Relaxed crystal structures

Gd2SnO5 (Pnma), relaxed in r2SCAN:
{"group": "Pnma", "cell": {"a": 10.689, "b": 3.795, "c": 11.589}, "sites": [["Gd", "4c", 0.1199, 0.25, 0.2259], ["Gd", "4c", 0.1306, 0.25, 0.5617], ["Sn", "4c", 0.1675, 0.25, 0.8885], ["O", "4c", -0.0078, 0.25, 0.8444], ["O", "4c", 0.2293, 0.25, 0.0508], ["O", "4c", 0.2494, 0.25, 0.7318], ["O", "4c", 0.2619, 0.25, 0.3903], ["O", "4c", 0.496, 0.25, 0.1039]]}
